Relaxed point defects in Hg4CdS5 (P3m1)

Each is one defect in a periodic cell, named by the atoms that it adds and removes. Nearby atoms may have rearranged, and its site needn't be the most stable one. Unless it was free, the lattice is the bulk crystal's, which may come from another functional.

One interstitial Cu atom (Cd8CuHg32S40), relaxed in r2SCAN+rVV10 with the lattice free:
81
Lattice="-4.1709 -7.2443 -0.0418 -8.3432 0.0007 0.0004 0.0019 -0.1977 -34.0944" pbc="T T T"
Hg -6.246 -3.725 -34.052
Hg -2.083 -3.732 -34.104
Hg -8.335 -7.384 -34.014
S -8.342 -4.949 -33.27
S -4.16 -4.938 -33.258
S -6.287 -1.318 -33.236
S -2.051 -1.332 -33.244
Cd -8.34 -4.956 -30.715
Cd -4.163 -4.956 -30.702
Cd -6.264 -1.335 -30.682
Cd -2.07 -1.339 -30.689
S -8.336 -7.379 -29.956
S -4.168 -7.369 -29.931
S -6.253 -3.753 -29.922
S -2.077 -3.752 -29.916
Hg -8.336 -7.397 -27.391
Hg -4.168 -7.392 -27.363
Hg -6.253 -3.768 -27.353
Hg -2.077 -3.766 -27.348
S -8.337 -4.991 -26.531
S -4.166 -4.982 -26.523
S -6.25 -1.362 -26.502
S -2.083 -1.362 -26.494
Cd -8.34 -5 -23.988
Cd -4.163 -5.003 -23.98
Cd -6.254 -1.37 -23.957
Cd -2.078 -1.371 -23.947
S -10.422 -3.792 -23.181
S -6.253 -3.793 -23.192
S -4.168 -0.167 -23.155
S -8.335 -0.168 -23.14
Hg -10.414 -3.822 -20.625
Hg -6.248 -3.813 -20.642
Hg -8.335 -0.176 -20.57
Hg -4.172 -0.183 -20.596
S -8.329 -5.023 -19.76
S -4.165 -5.012 -19.762
S -6.249 -1.413 -19.754
S -2.085 -1.409 -19.77
Hg -8.348 -5.006 -17.214
Hg -4.187 -5.002 -17.209
Hg -6.212 -1.496 -17.209
Hg -2.116 -1.411 -17.226
S -8.324 -0.222 -16.44
S -6.262 -3.855 -16.261
S -10.435 -3.812 -16.33
S -4.18 -0.199 -16.335
Hg -8.361 -0.224 -13.953
Hg -10.327 -3.824 -13.795
Hg -4.154 -0.263 -13.809
Hg -6.237 -3.817 -13.681
S -4.112 -5.07 -12.976
S -8.317 -5.098 -12.904
S -6.278 -1.4 -12.907
S -2.054 -1.419 -12.897
Cu -4.092 -6.078 -11.107
Hg -8.654 -5.201 -10.42
Hg -6.436 -1.344 -10.39
Hg -1.906 -1.026 -10.41
Hg -4.084 -3.937 -9.513
S -4.189 -0.273 -9.462
S -6.453 -3.728 -9.385
S -12.427 -7.213 -9.302
S -10.108 -3.475 -9.269
Hg -8.335 -7.235 -6.995
Hg -6.486 -3.385 -6.808
Hg -10.204 -3.539 -6.553
Hg -4.206 -6.943 -6.495
S -4.191 -4.511 -6.043
S -2.066 -1.097 -5.955
S -6.286 -1.047 -5.954
S -8.258 -4.924 -5.886
Hg -4.171 -4.657 -3.444
Hg -6.277 -1.116 -3.359
Hg -2.089 -1.077 -3.357
Hg -8.323 -4.803 -3.25
S -4.171 -7.086 -2.627
S -2.064 -3.513 -2.586
S -8.357 -7.209 -2.519
S -6.259 -3.518 -2.546
Hg -4.175 -7.122 -0.057

One interstitial H atom (Cd18HHg72S90, charge +1), loosely relaxed in r2SCAN+rVV10:
181
Lattice="12.496 0 0 6.248 10.8219 0 0 0 33.9456" pbc="T T T"
Hg 4.208 0.045 0.044
Hg 8.361 0.049 0.027
Hg 6.285 3.653 0.002
Hg 8.364 7.244 0.039
Hg 4.205 7.26 0.028
Hg 2.131 3.667 0.056
Hg 10.433 3.666 0.053
S 12.508 2.432 0.833
S 8.335 9.647 0.834
S 16.68 9.654 0.839
S 4.186 2.434 0.863
S 8.335 2.433 0.862
S 6.257 6.032 0.859
S 10.437 6.053 0.865
S 14.589 6.057 0.86
S 12.513 9.642 0.861
Cd 4.124 2.383 3.409
Cd 8.279 2.383 3.407
Cd 12.452 2.38 3.383
Cd 6.201 5.982 3.404
Cd 10.37 5.991 3.41
Cd 14.531 5.994 3.406
Cd 8.283 9.597 3.383
Cd 12.452 9.591 3.407
Cd 16.619 9.598 3.388
S 6.208 3.588 4.2
S 10.375 3.585 4.178
S 14.537 3.59 4.178
S 8.288 7.199 4.179
S 12.456 7.195 4.2
S 16.623 7.2 4.181
S 10.372 10.8 4.18
S 14.542 10.801 4.182
S 18.705 10.804 4.177
Hg 0.045 0.031 6.732
Hg 4.208 0.03 6.735
Hg 8.378 0.028 6.735
Hg 2.126 3.639 6.734
Hg 10.461 3.638 6.733
Hg 4.211 7.25 6.734
Hg 8.374 7.248 6.734
Hg 6.297 3.641 6.759
Hg 12.54 7.248 6.757
S 4.186 2.419 7.589
S 8.359 2.417 7.593
S 12.519 2.419 7.591
S 6.27 6.033 7.596
S 10.432 6.026 7.592
S 14.606 6.027 7.592
S 8.352 9.635 7.592
S 12.519 9.641 7.595
S 16.686 9.636 7.593
Cd 4.134 2.365 10.125
Cd 8.303 2.363 10.129
Cd 12.465 2.367 10.126
Cd 6.218 5.977 10.132
Cd 10.379 5.972 10.128
Cd 14.552 5.973 10.127
Cd 8.3 9.58 10.128
Cd 12.467 9.586 10.131
Cd 16.629 9.581 10.129
S 6.224 3.573 10.921
S 10.389 3.573 10.929
S 14.555 3.573 10.928
S 8.306 7.182 10.932
S 12.472 7.181 10.918
S 16.636 7.183 10.932
S 10.387 10.789 10.929
S 14.556 10.788 10.934
S 18.718 10.789 10.927
Hg 0.086 0.039 13.469
Hg 4.246 0.04 13.473
Hg 8.424 0.043 13.477
Hg 2.172 3.645 13.47
Hg 6.338 3.647 13.462
Hg 10.505 3.652 13.472
Hg 4.247 7.261 13.475
Hg 8.422 7.261 13.476
Hg 12.583 7.251 13.459
S 4.229 2.428 14.335
S 8.394 2.431 14.333
S 12.558 2.424 14.339
S 6.309 6.034 14.323
S 10.477 6.036 14.339
S 14.635 6.031 14.335
S 8.388 9.643 14.345
S 12.557 9.638 14.323
S 16.725 9.643 14.344
Hg 12.409 9.507 16.849
Hg 4.086 2.314 16.868
Hg 8.25 2.32 16.865
Hg 12.42 2.302 16.869
Hg 6.169 5.899 16.851
Hg 10.348 5.909 16.872
Hg 14.483 5.909 16.865
Hg 8.247 9.528 16.882
Hg 16.584 9.528 16.882
S 6.198 3.533 17.745
S 10.369 3.53 17.745
S 14.528 3.533 17.744
S 8.28 7.133 17.715
S 16.61 7.132 17.709
S 10.37 10.751 17.725
S 14.518 10.751 17.712
S 12.447 7.143 17.757
S 18.693 10.75 17.759
Hg 4.29 0.036 20.248
Hg 8.398 0.043 20.234
Hg 4.25 7.216 20.23
Hg 8.441 7.219 20.235
Hg 0.097 0.064 20.291
Hg 2.152 3.642 20.273
Hg 10.528 3.647 20.271
Hg 6.346 3.654 20.276
Hg 12.594 7.255 20.288
S 4.224 2.418 21.129
S 8.399 2.416 21.131
S 6.312 6.036 21.14
S 8.408 9.62 21.086
S 16.704 9.617 21.085
S 12.555 2.42 21.201
S 10.479 6.021 21.166
S 14.642 6.019 21.166
S 12.563 9.634 21.174
Hg 4.101 2.315 23.642
Hg 8.211 2.312 23.64
Hg 8.455 9.406 23.597
Hg 16.352 9.396 23.555
Hg 6.15 5.913 23.655
Hg 10.335 5.917 23.699
Hg 14.487 5.904 23.698
Hg 12.403 9.549 23.71
Hg 12.42 2.477 23.766
S 6.198 10.701 24.182
S 2.071 3.533 24.609
S 6.192 3.545 24.572
S 10.313 3.537 24.597
S 8.263 7.119 24.589
S 16.61 7.129 24.589
S 12.444 7.152 24.557
S 10.359 10.78 24.596
S 14.521 10.774 24.586
H 6.185 10.587 25.532
Hg 4.268 0.075 27.139
Hg 8.422 0.094 27.125
Hg 2.224 3.727 27.148
Hg 6.31 3.664 27.108
Hg 10.401 3.706 27.135
Hg 8.376 7.238 27.129
Hg 4.285 7.292 27.126
Hg 12.578 7.29 27.093
Hg 0.146 0.176 27.885
S 4.214 2.438 28.008
S 8.354 2.449 28.01
S 6.291 6.032 28.004
S 10.469 6.085 27.986
S 14.644 6.106 27.985
S 8.429 9.615 28.031
S 12.569 9.664 27.976
S 16.735 9.683 27.985
S 12.529 2.614 28.053
Hg 10.335 5.975 30.534
Hg 14.493 5.985 30.534
Hg 12.415 9.562 30.524
Hg 4.067 2.349 30.564
Hg 8.232 2.352 30.568
Hg 6.152 5.953 30.561
Hg 16.542 9.559 30.593
Hg 12.413 2.459 30.696
Hg 8.309 9.535 30.67
S 18.694 10.813 31.346
S 6.177 3.573 31.396
S 10.308 3.608 31.426
S 14.552 3.616 31.425
S 8.266 7.147 31.415
S 12.436 7.188 31.389
S 16.607 7.182 31.404
S 10.386 10.799 31.416
S 14.506 10.796 31.403
Hg 0.032 0.048 33.928
Hg 12.535 7.266 33.941

One interstitial H atom (Cd18HHg72S90, charge -1), loosely relaxed in r2SCAN+rVV10:
181
Lattice="12.496 0 0 6.248 10.8219 0 0 0 33.9456" pbc="T T T"
Hg 8.382 7.245 0.002
S 4.188 2.412 0.841
S 8.353 2.414 0.829
S 12.517 2.412 0.839
S 6.268 6.021 0.849
S 10.441 6.018 0.845
S 14.601 6.014 0.85
S 8.355 9.638 0.832
S 16.688 9.622 0.848
S 12.515 9.625 0.851
Cd 4.133 2.379 3.377
Cd 8.3 2.384 3.364
Cd 12.465 2.379 3.375
Cd 6.209 5.983 3.385
Cd 10.388 5.982 3.382
Cd 14.547 5.984 3.386
Cd 8.299 9.599 3.367
Cd 12.46 9.59 3.387
Cd 16.633 9.588 3.385
S 6.222 3.582 4.177
S 10.387 3.582 4.177
S 14.553 3.583 4.183
S 8.305 7.195 4.158
S 12.471 7.191 4.188
S 16.633 7.191 4.19
S 10.384 10.801 4.18
S 14.553 10.804 4.163
S 18.72 10.801 4.177
Hg 0.052 0.05 6.731
Hg 4.202 0.047 6.735
Hg 8.372 0.051 6.713
Hg 6.29 3.642 6.733
Hg 10.458 3.642 6.733
Hg 2.129 3.653 6.739
Hg 8.377 7.264 6.706
Hg 12.547 7.251 6.749
Hg 4.204 7.253 6.751
S 4.19 2.431 7.596
S 8.354 2.43 7.591
S 12.522 2.434 7.593
S 6.282 6.037 7.571
S 10.429 6.037 7.571
S 14.605 6.035 7.609
S 8.355 9.641 7.59
S 12.521 9.653 7.571
S 16.684 9.656 7.567
Cd 4.132 2.412 10.143
Cd 8.306 2.398 10.135
Cd 12.486 2.412 10.14
Cd 6.251 6.012 10.112
Cd 10.362 6.011 10.112
Cd 8.309 9.612 10.133
Cd 12.469 9.643 10.111
Cd 16.637 9.645 10.107
Cd 14.56 6.005 10.167
S 4.143 0.006 10.925
S 8.311 0.002 10.938
S 12.483 0.006 10.917
S 6.232 3.616 10.915
S 10.393 3.614 10.912
S 14.562 3.609 10.945
S 12.454 7.232 10.857
S 16.67 7.236 10.864
S 8.314 7.224 10.957
Hg 4.32 7.359 13.42
Hg 12.463 7.354 13.412
Hg 0.083 0.098 13.48
Hg 4.218 0.104 13.488
Hg 8.399 0.082 13.509
Hg 6.317 3.687 13.478
Hg 10.481 3.688 13.474
Hg 8.399 7.311 13.534
Hg 2.142 3.666 13.556
S 14.624 6.161 14.063
S 4.228 2.475 14.335
S 8.376 2.476 14.347
S 12.523 2.468 14.33
S 6.294 6.073 14.345
S 10.459 6.07 14.349
S 12.527 9.699 14.347
S 8.377 9.698 14.375
S 16.722 9.704 14.352
Hg 14.525 6.281 16.571
Hg 3.977 2.404 16.947
Hg 8.255 2.398 16.919
Hg 6.158 5.97 16.919
Hg 10.379 5.987 16.932
Hg 12.415 9.652 16.921
Hg 16.673 9.696 16.934
Hg 12.586 2.471 16.959
Hg 8.262 9.646 16.96
S 14.561 3.913 17.402
S 10.391 3.594 17.734
S 8.291 7.224 17.715
S 12.476 7.249 17.718
S 16.625 7.278 17.701
S 4.132 0.049 17.787
S 8.303 0.008 17.756
S 12.483 0.094 17.807
S 6.19 3.598 17.756
H 2.116 1.825 19.521
Hg 2.154 3.363 20.182
Hg 10.468 3.627 20.271
Hg 6.422 3.704 20.296
Hg 4.141 7.101 20.262
Hg 12.662 7.104 20.291
Hg 8.428 7.348 20.265
Hg 14.649 10.786 20.34
Hg 4.277 0.185 20.363
Hg 12.529 0.158 20.396
S 14.635 5.706 21.073
S 10.437 6.038 21.115
S 6.327 6.091 21.132
S 12.539 9.516 21.089
S 16.704 9.506 21.108
S 8.387 9.716 21.13
S 8.393 2.359 21.151
S 4.498 2.437 21.373
S 12.311 2.411 21.421
Hg 14.483 5.709 23.64
Hg 8.25 9.549 23.643
Hg 12.435 9.508 23.616
Hg 16.522 9.457 23.63
Hg 8.198 2.342 23.668
Hg 6.179 5.891 23.669
Hg 10.352 5.903 23.65
Hg 4.075 2.23 23.824
Hg 12.155 2.151 23.903
S 8.282 7.145 24.529
S 12.499 7.094 24.487
S 16.55 7.056 24.5
S 14.526 10.752 24.532
S 14.441 3.374 24.595
S 6.186 3.551 24.641
S 6.153 10.594 24.645
S 10.389 10.646 24.614
S 10.245 3.593 24.691
Hg 4.229 7.217 27.017
Hg 12.593 7.222 27.009
Hg 8.413 7.267 27.045
Hg 8.425 0.03 27.059
Hg 2.19 3.65 27.087
Hg 0.079 0.008 27.183
Hg 4.28 0.034 27.15
Hg 6.399 3.682 27.156
Hg 10.472 3.677 27.23
S 4.243 2.421 27.978
S 8.384 2.372 28.031
S 12.549 2.409 27.98
S 14.624 6.012 27.975
S 6.296 6.068 27.983
S 10.467 6.08 27.995
S 8.405 9.624 28.002
S 12.579 9.588 27.957
S 16.692 9.583 27.966
Hg 4.063 2.308 30.505
Hg 12.395 2.305 30.511
Hg 6.146 5.938 30.516
Hg 10.318 5.949 30.533
Hg 14.476 5.91 30.511
Hg 8.237 9.525 30.536
Hg 12.412 9.519 30.486
Hg 16.55 9.512 30.497
Hg 8.223 2.303 30.573
S 14.511 3.53 31.384
S 6.171 3.553 31.385
S 10.35 3.552 31.376
S 8.259 7.146 31.406
S 12.441 7.148 31.395
S 16.584 7.139 31.393
S 10.366 10.747 31.376
S 14.514 10.737 31.401
S 18.666 10.744 31.378
Hg 0.043 0.031 33.916
Hg 4.224 0.032 33.913
Hg 8.38 0.018 33.941
Hg 2.132 3.635 33.92
Hg 6.294 3.642 33.923
Hg 10.466 3.639 33.913
Hg 4.21 7.24 33.929
Hg 12.55 7.244 33.932

One interstitial H atom (Cd18HHg72S90, atomic moments summing to 0.7 μB), relaxed in r2SCAN+rVV10:
181
Lattice="12.496 0 0 6.248 10.8219 0 0 0 33.9456" pbc="T T T"
S 4.19 2.416 0.832
S 8.355 2.417 0.826
S 12.518 2.415 0.832
S 6.271 6.025 0.836
S 10.439 6.021 0.835
S 14.602 6.018 0.836
S 8.355 9.637 0.829
S 12.518 9.628 0.838
S 16.688 9.627 0.838
Cd 4.13 2.377 3.371
Cd 8.296 2.379 3.364
Cd 12.46 2.377 3.37
Cd 6.209 5.982 3.374
Cd 10.382 5.981 3.373
Cd 14.544 5.983 3.374
Cd 8.295 9.595 3.366
Cd 12.458 9.59 3.376
Cd 16.627 9.588 3.376
S 6.22 3.582 4.17
S 10.383 3.582 4.171
S 14.549 3.583 4.173
S 8.302 7.193 4.16
S 12.468 7.19 4.175
S 16.631 7.19 4.178
S 10.382 10.799 4.172
S 14.549 10.8 4.163
S 18.714 10.799 4.17
Hg 0.056 0.052 6.721
Hg 4.212 0.05 6.723
Hg 8.381 0.053 6.71
Hg 2.134 3.661 6.724
Hg 6.299 3.652 6.722
Hg 10.462 3.655 6.723
Hg 4.214 7.263 6.732
Hg 8.383 7.266 6.706
Hg 12.549 7.262 6.728
S 4.193 2.437 7.587
S 8.359 2.435 7.588
S 12.524 2.438 7.585
S 6.282 6.043 7.578
S 10.438 6.044 7.58
S 14.607 6.044 7.596
S 8.358 9.647 7.587
S 12.526 9.655 7.577
S 16.689 9.657 7.576
Cd 4.13 2.406 10.127
Cd 8.298 2.399 10.126
Cd 12.469 2.407 10.125
Cd 6.231 6.011 10.116
Cd 10.367 6.012 10.117
Cd 14.55 6.01 10.14
Cd 8.299 9.613 10.126
Cd 12.464 9.631 10.114
Cd 16.631 9.631 10.113
S 4.137 0.004 10.928
S 8.306 0.002 10.936
S 12.473 0.005 10.926
S 6.224 3.612 10.922
S 10.387 3.611 10.919
S 14.553 3.61 10.933
S 8.305 7.221 10.945
S 12.461 7.225 10.898
S 16.649 7.227 10.901
Hg 4.288 7.346 13.443
Hg 12.518 7.336 13.444
Hg 0.079 0.098 13.474
Hg 4.236 0.094 13.478
Hg 8.404 0.09 13.489
Hg 2.158 3.678 13.501
Hg 6.335 3.7 13.471
Hg 10.481 3.701 13.466
Hg 8.404 7.317 13.503
S 14.631 6.12 14.211
S 4.229 2.478 14.338
S 8.383 2.478 14.347
S 12.535 2.48 14.335
S 6.299 6.082 14.343
S 10.461 6.08 14.348
S 8.379 9.701 14.362
S 12.541 9.698 14.353
S 16.718 9.705 14.351
Hg 14.514 6.163 16.723
Hg 4.057 2.383 16.896
Hg 8.251 2.385 16.897
Hg 12.476 2.416 16.901
Hg 6.173 5.977 16.893
Hg 10.347 5.986 16.902
Hg 8.257 9.616 16.919
Hg 12.406 9.628 16.907
Hg 16.635 9.658 16.908
S 14.544 3.771 17.58
S 10.374 3.598 17.743
S 8.285 7.218 17.741
S 12.451 7.229 17.736
S 16.628 7.248 17.72
S 14.537 10.821 17.749
S 4.119 0.022 17.789
S 12.47 0.044 17.796
S 6.194 3.6 17.756
H 2.12 1.839 19.612
Hg 2.125 3.45 20.224
Hg 10.441 3.648 20.285
Hg 6.403 3.687 20.294
Hg 4.203 7.138 20.264
Hg 12.616 7.142 20.285
Hg 8.424 7.32 20.287
Hg 14.655 10.812 20.307
Hg 4.297 0.105 20.356
Hg 12.513 0.069 20.374
S 14.634 5.792 21.092
S 10.444 6.037 21.146
S 12.558 9.545 21.123
S 16.687 9.537 21.136
S 8.388 9.695 21.146
S 8.38 2.374 21.168
S 6.324 6.063 21.155
S 12.387 2.415 21.315
S 4.355 2.455 21.27
Hg 8.228 2.318 23.712
Hg 14.489 5.777 23.67
Hg 6.172 5.912 23.698
Hg 10.343 5.919 23.692
Hg 8.257 9.531 23.677
Hg 12.438 9.506 23.662
Hg 16.543 9.475 23.673
Hg 4.096 2.262 23.793
Hg 12.298 2.224 23.855
S 8.279 7.141 24.549
S 12.484 7.107 24.514
S 16.564 7.083 24.524
S 1.995 3.437 24.594
S 6.192 3.543 24.601
S 10.306 3.564 24.624
S 6.171 10.652 24.602
S 10.384 10.686 24.587
S 14.527 10.744 24.555
Hg 4.266 0.025 27.138
Hg 8.416 0.026 27.098
Hg 2.171 3.637 27.132
Hg 6.357 3.659 27.143
Hg 4.229 7.222 27.062
Hg 12.582 7.228 27.053
Hg 8.41 7.259 27.089
Hg 0.071 0.01 27.155
Hg 10.47 3.655 27.179
S 4.231 2.412 27.973
S 8.378 2.391 28
S 12.539 2.406 27.969
S 6.295 6.045 27.971
S 10.464 6.049 27.975
S 14.622 6.016 27.972
S 8.392 9.629 27.984
S 12.564 9.599 27.96
S 16.7 9.595 27.965
Hg 4.073 2.315 30.52
Hg 12.402 2.311 30.517
Hg 6.156 5.939 30.519
Hg 10.324 5.944 30.525
Hg 14.486 5.919 30.522
Hg 8.244 9.534 30.533
Hg 12.416 9.526 30.505
Hg 16.565 9.523 30.511
Hg 8.234 2.314 30.558
S 14.515 3.535 31.374
S 6.18 3.553 31.375
S 10.354 3.551 31.368
S 12.44 7.15 31.381
S 16.594 7.145 31.381
S 8.267 7.151 31.386
S 14.52 10.748 31.385
S 10.364 10.752 31.371
S 18.676 10.751 31.373
Hg 0.047 0.032 33.92
Hg 4.221 0.034 33.918
Hg 8.381 0.025 33.935
Hg 2.131 3.636 33.921
Hg 6.298 3.643 33.923
Hg 10.465 3.64 33.914
Hg 4.212 7.244 33.928
Hg 8.382 7.248 33.937
Hg 12.548 7.246 33.927
